Relaxed point defects in Zn2GaPN4 (I-4)

Each is one defect in a periodic cell, named by the atoms that it adds and removes. Nearby atoms may have rearranged, and its site needn't be the most stable one. Unless it was free, the lattice is the bulk crystal's, which may come from another functional.

Cu in place of one Ga atom (CuGa9N40P10Zn20, charge -2), relaxed in r2SCAN:
80
Lattice="-4.4714 0 8.479 -8.9427 4.4714 0 -6.707 -6.707 -4.2395" pbc="T T T"
N -8.048 -5.737 -3.105
N -9.847 -3.223 -3.091
N -12.449 -1.252 -3.13
Zn -11.173 -4.473 -2.12
Zn -6.72 -4.548 -2.085
P -13.397 -2.201 -2.136
P -8.939 -2.243 -2.125
Zn -11.185 -0.003 -2.127
N -9.941 -5.8 -1.181
N -7.957 -3.157 -1.164
N -12.407 -3.149 -1.179
N -14.337 -1.272 -1.238
N -9.923 -1.325 -1.16
N -5.476 -1.335 -1.167
N -12.426 1.324 -1.161
Zn -8.912 -4.519 0
Zn -13.44 -4.432 -0.003
Ga -6.712 -2.251 0.001
Cu -15.642 -2.238 0
Ga -11.183 -2.24 -0.003
Zn -13.455 -0.034 -0.004
Zn -8.944 0.004 0.005
Zn -4.497 -0.017 -0.001
Ga -11.182 2.232 0.003
Ga -6.696 2.239 -0.001
N -3.19 -0.997 1.123
N -7.59 3.494 1.137
N -14.682 -3.548 1.225
N -10.267 -3.484 1.153
N -5.793 -3.467 1.171
N -12.092 -0.987 1.156
N -7.62 -0.989 1.159
N -16.606 -0.923 1.228
N -10.262 0.981 1.154
N -5.802 0.981 1.161
P -11.175 -4.472 2.121
Zn -17.805 -2.246 2.077
Zn -13.481 -2.221 2.065
Zn -8.948 -2.247 2.126
Zn -4.468 -2.239 2.116
P -15.678 0.015 2.127
P -11.18 0.002 2.114
P -6.711 0.002 2.125
P -2.24 -0.037 2.106
Zn -8.924 2.31 2.162
N -10.243 3.51 3.009
N -10.187 -5.385 3.08
N -16.621 -3.586 3.089
N -12.164 -3.555 3.076
N -7.687 -3.506 3.121
N -14.661 -0.883 3.09
N -10.191 -0.913 3.081
N -5.719 -0.906 3.09
N -12.159 0.911 3.085
N -7.698 0.915 3.078
Ga -13.411 -4.48 4.227
Ga -8.936 -4.47 4.236
Zn -20.106 -2.231 4.243
Zn -15.629 -2.241 4.202
Zn -11.184 -2.244 4.233
Ga -13.411 0.005 4.235
Ga -8.946 0.008 4.239
Ga -4.456 0.007 4.241
Zn -11.13 2.273 4.236
Zn -6.701 -2.216 4.26
N -9.857 -3.216 5.39
N -12.5 -1.247 5.397
N -8.031 -1.235 5.409
N -9.855 1.233 5.409
N -5.378 1.246 5.395
N -14.316 1.253 5.404
N -12.492 3.222 5.403
Zn -11.176 0.001 6.35
P -8.946 -2.24 6.355
Zn -6.702 0.01 6.373
P -13.403 2.24 6.362
P -8.905 2.222 6.361
N -12.422 1.319 7.325
N -14.395 3.146 7.324
N -7.963 1.276 7.36

Cu in place of one Ga atom (CuGa9N40P10Zn20, atomic moments summing to 1.7 μB), loosely relaxed in r2SCAN:
80
Lattice="-4.4714 0 8.479 -8.9427 4.4714 0 -6.707 -6.707 -4.2395" pbc="T T T"
N -8.031 -5.715 -3.107
N -9.851 -3.227 -3.081
N -12.494 -1.245 -3.092
Zn -11.176 -4.472 -2.116
Zn -6.718 -4.481 -2.127
P -13.415 -2.24 -2.143
P -8.938 -2.24 -2.119
Zn -11.177 -0.002 -2.122
N -9.92 -5.799 -1.169
N -7.956 -3.158 -1.154
N -12.432 -3.146 -1.164
N -14.41 -1.313 -1.216
N -9.928 -1.325 -1.161
N -5.464 -1.328 -1.16
N -12.434 1.311 -1.157
Zn -8.915 -4.507 0.005
Zn -13.441 -4.44 0.004
Cu -15.645 -2.244 -0.002
Ga -11.177 -2.238 -0.005
Ga -6.71 -2.242 0.004
Zn -13.442 -0.026 -0.01
Zn -8.939 -0.002 -0.002
Zn -4.483 -0.009 -0.002
Ga -11.178 2.229 -0.009
Ga -6.704 2.225 -0.001
N -10.256 -3.492 1.147
N -3.156 -0.993 1.142
N -7.614 3.478 1.138
N -14.72 -3.473 1.223
N -5.793 -3.492 1.162
N -16.562 -0.997 1.215
N -12.091 -0.983 1.154
N -7.618 -0.987 1.161
N -10.26 0.987 1.152
N -5.79 0.984 1.162
P -11.176 -4.473 2.109
Zn -17.87 -2.252 2.119
Zn -13.418 -2.218 2.118
Zn -8.946 -2.236 2.117
Zn -4.471 -2.237 2.117
P -15.638 0.001 2.144
P -11.174 0.004 2.115
P -6.706 0.001 2.124
P -2.233 0.003 2.088
Zn -8.928 2.246 2.117
N -10.183 3.556 3.02
N -10.19 -5.389 3.073
N -16.636 -3.563 3.099
N -12.159 -3.555 3.072
N -7.696 -3.55 3.087
N -14.647 -0.902 3.106
N -10.189 -0.911 3.079
N -5.718 -0.916 3.083
N -12.153 0.926 3.082
N -7.693 0.918 3.084
Ga -13.411 -4.465 4.227
Ga -8.948 -4.47 4.235
Zn -15.637 -2.236 4.24
Zn -11.178 -2.233 4.233
Zn -6.704 -2.229 4.245
Ga -13.395 0.01 4.249
Ga -8.943 0.004 4.24
Ga -4.465 0.001 4.234
Zn -11.143 2.266 4.23
N -9.859 -3.221 5.392
N -12.493 -1.252 5.402
N -8.031 -1.25 5.399
N -14.323 1.251 5.397
N -9.849 1.259 5.399
N -5.389 1.254 5.385
N -12.493 3.223 5.393
P -8.946 -2.24 6.357
Zn -11.174 0.002 6.354
Zn -6.703 -0.002 6.355
P -13.407 2.236 6.356
P -8.94 2.237 6.381
N -12.423 1.318 7.318
N -7.951 1.306 7.328
N -14.4 3.146 7.313
Zn -13.412 4.467 8.47

Cu in place of one Ga atom (CuGa9N40P10Zn20, charge +2, atomic moments summing to 3.3 μB), relaxed in r2SCAN:
80
Lattice="-4.4714 0 8.479 -8.9427 4.4714 0 -6.707 -6.707 -4.2395" pbc="T T T"
N -8.015 -5.714 -3.088
N -9.859 -3.226 -3.071
N -12.503 -1.243 -3.085
P -13.403 -2.255 -2.151
Zn -11.177 -4.473 -2.121
Zn -6.721 -4.465 -2.119
P -8.941 -2.236 -2.113
Zn -11.172 0.002 -2.12
N -9.917 -5.795 -1.164
N -7.952 -3.155 -1.153
N -12.436 -3.145 -1.158
N -14.393 -1.322 -1.185
N -9.929 -1.32 -1.161
N -5.458 -1.32 -1.16
N -12.43 1.313 -1.157
Zn -13.417 -4.467 -0.006
Zn -8.938 -4.478 -0.004
Cu -15.644 -2.237 -0.002
Ga -11.168 -2.231 -0.005
Ga -6.712 -2.23 0.002
Zn -13.415 0 0.002
Zn -8.942 0.002 -0.002
Zn -4.48 -0.007 0.003
Ga -11.171 2.229 -0.011
Ga -6.711 2.224 -0.004
N -10.259 -3.487 1.15
N -14.727 -3.486 1.187
N -5.79 -3.495 1.15
N -16.56 -0.984 1.18
N -12.087 -0.981 1.151
N -7.619 -0.982 1.161
N -3.141 -0.991 1.151
N -10.254 0.997 1.164
N -5.787 0.99 1.166
N -7.625 3.477 1.151
P -11.177 -4.474 2.105
Zn -17.887 -2.255 2.118
Zn -13.403 -2.215 2.114
Zn -8.948 -2.228 2.113
Zn -4.466 -2.233 2.124
P -15.627 0.012 2.138
P -11.172 0.005 2.118
P -6.705 -0.001 2.126
P -2.24 0.016 2.092
Zn -8.924 2.23 2.125
N -10.187 -5.39 3.069
N -16.638 -3.551 3.09
N -12.167 -3.555 3.066
N -7.698 -3.56 3.074
N -14.654 -0.915 3.087
N -10.192 -0.913 3.083
N -5.714 -0.922 3.074
N -12.16 0.921 3.078
N -7.693 0.916 3.088
N -10.193 3.555 3.054
Ga -13.408 -4.461 4.235
Ga -8.949 -4.471 4.234
Zn -15.638 -2.236 4.246
Zn -11.177 -2.237 4.234
Zn -6.702 -2.23 4.241
Ga -13.4 0.002 4.248
Ga -8.939 -0.005 4.24
Ga -4.471 -0.006 4.234
Zn -11.169 2.24 4.244
N -9.86 -3.232 5.403
N -12.496 -1.257 5.398
N -8.03 -1.259 5.396
N -14.328 1.246 5.39
N -5.388 1.248 5.387
N -9.85 1.26 5.396
N -12.493 3.223 5.389
P -13.412 2.233 6.346
P -8.941 -2.24 6.361
Zn -11.184 -0.007 6.357
Zn -6.703 -0.005 6.353
P -8.956 2.227 6.385
N -12.424 1.316 7.31
N -7.949 1.319 7.322
N -14.398 3.146 7.31
Zn -4.47 -0.007 8.462

Cu in place of one Ga atom (CuGa9N40P10Zn20, charge +4), loosely relaxed in r2SCAN:
80
Lattice="-4.4714 0 8.479 -8.9427 4.4714 0 -6.707 -6.707 -4.2395" pbc="T T T"
N -8.054 -5.702 -3.131
N -9.892 -3.248 -3.089
Zn -11.256 -4.383 -2.166
Zn -6.735 -4.352 -2.224
P -13.406 -2.205 -2.198
Zn -11.181 -0.007 -2.166
P -8.975 -2.237 -2.137
N -14.341 -1.155 -1.376
N -7.982 -3.155 -1.183
N -5.478 -1.369 -1.161
N -9.951 -1.316 -1.183
N -12.413 1.313 -1.185
N -9.907 -5.832 -1.128
N -12.479 -3.085 -1.147
Cu -15.591 -1.471 -0.14
Ga -11.155 2.213 -0.056
Zn -8.977 -4.411 0.001
Ga -6.738 -2.257 -0.002
Ga -11.181 -2.191 -0.005
Zn -4.585 -0.064 -0.025
Zn -13.386 0.043 -0.021
Zn -8.956 -0.032 -0.018
Ga -6.743 2.203 0.006
N -15.71 -3.205 0.255
N -14.9 -3.555 1.13
N -10.298 -3.463 1.138
N -5.823 -3.511 1.137
N -12.069 -0.915 1.128
N -7.622 -0.99 1.151
N -3.151 -1.03 1.157
N -5.782 0.985 1.181
N -10.244 1.051 1.181
N -7.662 3.484 1.155
N -16.699 -0.918 1.251
P -2.509 0.23 1.853
Zn -8.776 2.073 1.982
P -11.192 -4.456 2.095
Zn -4.509 -2.29 2.136
Zn -17.912 -2.23 2.119
Zn -8.954 -2.235 2.112
Zn -13.332 -2.098 2.138
P -15.691 0.03 2.145
P -11.159 0.035 2.123
P -6.695 -0.043 2.122
N -12.218 -3.52 3.011
N -14.677 -0.929 3.045
N -10.231 -5.356 3.081
N -16.652 -3.621 3.077
N -7.693 -3.519 3.102
N -10.193 -0.904 3.06
N -5.7 -0.945 3.07
N -12.156 0.949 3.085
N -7.67 0.877 3.112
Zn -6.552 2.157 4.113
Ga -8.95 -4.457 4.208
Ga -13.442 -4.385 4.163
Zn -15.645 -2.249 4.186
Zn -11.184 -2.22 4.208
Ga -8.932 -0.075 4.233
Ga -13.434 -0.003 4.231
Zn -6.699 -2.235 4.256
Ga -4.493 -0.053 4.256
Zn -11.243 2.058 4.421
N -9.853 -3.196 5.346
N -16.953 -1.272 5.31
N -12.538 -1.282 5.356
N -8.015 -1.258 5.407
N -14.318 1.245 5.386
N -5.397 1.237 5.387
N -12.476 3.217 5.403
N -9.889 1.099 5.453
P -8.941 -2.246 6.341
Zn -6.691 -0.044 6.34
Zn -11.265 -0.121 6.39
P -13.416 2.215 6.358
P -9.07 2.008 6.494
N -7.95 1.246 7.35
N -12.431 1.297 7.318
N -14.39 3.146 7.307
Zn -4.469 -0.004 8.422

Cu in place of one Ga atom (CuGa9N40P10Zn20, charge -1, atomic moments summing to 0.9 μB), loosely relaxed in r2SCAN:
80
Lattice="-4.4714 0 8.479 -8.9427 4.4714 0 -6.707 -6.707 -4.2395" pbc="T T T"
N -8.031 -5.726 -3.105
N -9.848 -3.228 -3.084
N -12.478 -1.248 -3.104
Zn -11.169 -4.479 -2.113
Zn -6.716 -4.493 -2.123
P -13.41 -2.23 -2.143
P -8.936 -2.243 -2.123
Zn -11.175 -0.003 -2.127
N -9.914 -5.806 -1.169
N -7.952 -3.155 -1.16
N -12.425 -3.148 -1.171
N -14.396 -1.296 -1.233
N -9.926 -1.327 -1.163
N -5.463 -1.334 -1.161
N -12.428 1.313 -1.162
Zn -8.908 -4.502 0.01
Zn -13.438 -4.45 0.002
Ga -6.704 -2.25 0.003
Cu -15.647 -2.236 -0.05
Ga -11.182 -2.239 -0.005
Zn -13.451 -0.028 -0.012
Zn -8.935 -0.009 -0.001
Zn -4.48 -0.021 0.007
Ga -11.175 2.225 -0.007
Ga -6.689 2.227 -0.004
N -10.264 -3.486 1.149
N -3.157 -1.003 1.143
N -10.261 0.971 1.144
N -7.602 3.477 1.135
N -14.706 -3.531 1.207
N -5.786 -3.478 1.17
N -12.099 -0.99 1.154
N -7.612 -0.994 1.159
N -16.572 -0.946 1.209
N -5.789 0.979 1.164
P -11.173 -4.474 2.114
Zn -17.825 -2.238 2.1
Zn -13.462 -2.234 2.088
Zn -8.942 -2.246 2.121
Zn -4.464 -2.241 2.119
P -15.664 0.01 2.133
P -11.177 -0.005 2.11
P -6.701 -0.005 2.124
P -2.223 -0.018 2.098
Zn -8.92 2.246 2.119
N -10.18 3.521 3.007
N -10.183 -5.387 3.076
N -16.62 -3.579 3.092
N -12.164 -3.56 3.072
N -7.685 -3.522 3.113
N -14.657 -0.893 3.098
N -10.189 -0.918 3.076
N -5.709 -0.913 3.087
N -12.149 0.915 3.082
N -7.692 0.906 3.078
Ga -13.412 -4.477 4.227
Ga -8.938 -4.467 4.234
Zn -20.107 -2.237 4.234
Zn -15.633 -2.24 4.224
Zn -11.184 -2.24 4.228
Ga -13.402 0.003 4.236
Ga -8.942 -0.001 4.238
Ga -4.45 -0.001 4.24
Zn -11.124 2.255 4.229
Zn -6.694 -2.225 4.254
N -9.855 -3.215 5.387
N -12.496 -1.25 5.398
N -8.024 -1.244 5.404
N -14.31 1.25 5.401
N -9.847 1.235 5.408
N -5.375 1.245 5.388
N -12.477 3.218 5.397
P -8.942 -2.24 6.354
Zn -11.17 -0.003 6.353
Zn -6.696 0.002 6.363
P -13.395 2.235 6.359
P -8.91 2.222 6.368
N -12.416 1.314 7.323
N -14.39 3.143 7.318
N -7.955 1.28 7.351

Cu in place of one Ga atom (CuGa9N40P10Zn20, charge +1, atomic moments summing to 2.5 μB), loosely relaxed in r2SCAN:
80
Lattice="-4.4714 0 8.479 -8.9427 4.4714 0 -6.707 -6.707 -4.2395" pbc="T T T"
N -8.023 -5.712 -3.093
N -9.857 -3.227 -3.079
N -12.501 -1.244 -3.081
Zn -11.176 -4.472 -2.121
Zn -6.72 -4.47 -2.117
P -13.404 -2.254 -2.142
P -8.941 -2.236 -2.121
Zn -11.173 0.001 -2.119
N -9.919 -5.794 -1.16
N -7.954 -3.151 -1.156
N -12.432 -3.147 -1.157
N -14.394 -1.316 -1.184
N -9.928 -1.322 -1.161
N -5.458 -1.322 -1.159
N -12.428 1.314 -1.154
Zn -8.931 -4.478 -0.001
Cu -15.646 -2.238 -0.008
Ga -11.171 -2.233 -0.005
Ga -6.71 -2.233 0.002
Zn -13.42 -0.005 -0.001
Zn -8.94 0.001 -0.002
Zn -4.477 -0.006 -0.001
Ga -11.172 2.231 -0.008
Ga -6.708 2.224 -0.003
N -10.259 -3.488 1.149
N -7.619 3.475 1.15
N -14.723 -3.488 1.184
N -5.79 -3.489 1.155
N -16.566 -0.981 1.183
N -12.084 -0.98 1.153
N -7.618 -0.985 1.159
N -3.145 -0.991 1.154
N -10.256 0.996 1.164
N -5.785 0.988 1.161
P -11.176 -4.475 2.106
Zn -17.878 -2.253 2.113
Zn -13.41 -2.216 2.11
Zn -8.946 -2.231 2.114
Zn -4.468 -2.236 2.122
P -15.628 0.01 2.138
P -11.173 0.005 2.122
P -6.702 -0.002 2.119
P -2.241 0.018 2.095
Zn -8.925 2.236 2.126
N -10.186 -5.391 3.071
N -16.637 -3.558 3.089
N -12.166 -3.555 3.064
N -7.699 -3.562 3.078
N -14.652 -0.912 3.092
N -10.191 -0.914 3.082
N -5.715 -0.919 3.079
N -12.16 0.922 3.082
N -7.691 0.912 3.081
N -10.196 3.553 3.053
Ga -13.409 -4.463 4.234
Ga -8.949 -4.471 4.237
Zn -15.639 -2.237 4.24
Zn -11.178 -2.236 4.234
Zn -6.703 -2.231 4.242
Ga -13.403 0.003 4.248
Ga -8.94 -0.004 4.236
Ga -4.469 -0.004 4.234
Zn -11.171 2.245 4.241
Zn -6.713 2.239 4.234
N -9.861 -3.231 5.403
N -12.496 -1.254 5.397
N -8.032 -1.257 5.394
N -14.326 1.249 5.395
N -5.387 1.249 5.386
N -9.853 1.254 5.391
N -12.496 3.223 5.394
P -8.942 -2.24 6.361
Zn -11.183 -0.003 6.355
Zn -6.701 -0.007 6.354
P -13.411 2.234 6.357
P -8.956 2.227 6.373
N -12.424 1.317 7.316
N -7.949 1.319 7.315
N -14.4 3.149 7.315
Zn -13.411 4.466 8.471

Cu in place of one Ga atom (CuGa9N40P10Zn20, charge +3, atomic moments summing to 0.8 μB), loosely relaxed in r2SCAN:
80
Lattice="-4.4714 0 8.479 -8.9427 4.4714 0 -6.707 -6.707 -4.2395" pbc="T T T"
N -12.481 -1.266 -3.154
N -8.057 -5.69 -3.14
N -9.891 -3.241 -3.084
Zn -11.268 -4.375 -2.164
Zn -6.724 -4.367 -2.204
P -13.409 -2.199 -2.177
Zn -11.177 -0.008 -2.159
P -8.969 -2.236 -2.132
N -14.366 -1.187 -1.34
N -7.977 -3.151 -1.177
N -5.471 -1.37 -1.155
N -9.94 -1.311 -1.173
N -12.412 1.307 -1.175
N -9.907 -5.823 -1.141
N -12.465 -3.089 -1.148
Cu -15.643 -1.566 -0.115
Zn -4.575 -0.029 -0.057
Ga -11.144 2.211 -0.051
Zn -8.97 -4.415 0.005
Ga -6.731 -2.253 0.003
Ga -11.179 -2.191 -0.004
Zn -13.41 0.029 -0.019
Zn -8.957 -0.006 0.006
Ga -6.747 2.213 0.005
N -14.907 -3.693 1.015
N -10.29 -3.461 1.143
N -5.82 -3.505 1.148
N -3.159 -1.026 1.144
N -12.063 -0.908 1.132
N -7.618 -0.987 1.156
N -5.781 0.986 1.174
N -10.229 1.072 1.208
N -7.658 3.486 1.169
N -16.699 -0.926 1.256
P -2.511 0.235 1.839
P -11.189 -4.458 2.094
Zn -4.506 -2.287 2.134
Zn -17.909 -2.236 2.132
Zn -8.95 -2.233 2.116
Zn -13.361 -2.119 2.106
P -15.688 0.024 2.143
P -11.151 0.041 2.13
P -6.692 -0.036 2.127
Zn -8.79 2.14 2.107
N -12.217 -3.513 3.003
N -14.669 -0.931 3.044
N -10.233 -5.35 3.092
N -16.66 -3.607 3.075
N -7.692 -3.525 3.108
N -10.19 -0.904 3.067
N -5.692 -0.945 3.068
N -7.654 0.865 3.123
N -12.147 0.957 3.091
Ga -8.949 -4.458 4.222
Ga -13.451 -4.373 4.154
Zn -15.652 -2.247 4.189
Zn -11.185 -2.221 4.207
Ga -8.934 -0.062 4.246
Ga -13.422 0 4.227
Zn -6.601 2.196 4.176
Zn -6.696 -2.232 4.254
Ga -4.491 -0.045 4.253
N -9.033 3.345 4.284
Zn -11.189 2.105 4.393
N -9.851 -3.191 5.354
N -12.534 -1.281 5.36
N -8.009 -1.257 5.411
N -14.316 1.244 5.384
N -5.383 1.236 5.385
N -12.474 3.217 5.395
N -9.918 1.075 5.473
P -8.933 -2.246 6.347
Zn -6.692 -0.025 6.342
Zn -11.265 -0.113 6.395
P -9.065 2.065 6.433
P -13.409 2.216 6.354
N -12.437 1.299 7.323
N -7.955 1.287 7.322
N -14.39 3.15 7.299
Zn -4.464 -0.011 8.431
